Relaxed crystal structures

SrCaTe2 (R-3m), relaxed in r2SCAN+rVV10:
{"group": "R-3m", "cell": {"a": 4.599, "c": 22.555}, "sites": [["Ca", "3a", 0, 0, 0], ["Sr", "3b", 0, 0, 0.5], ["Te", "6c", 0, 0, 0.2542]]}
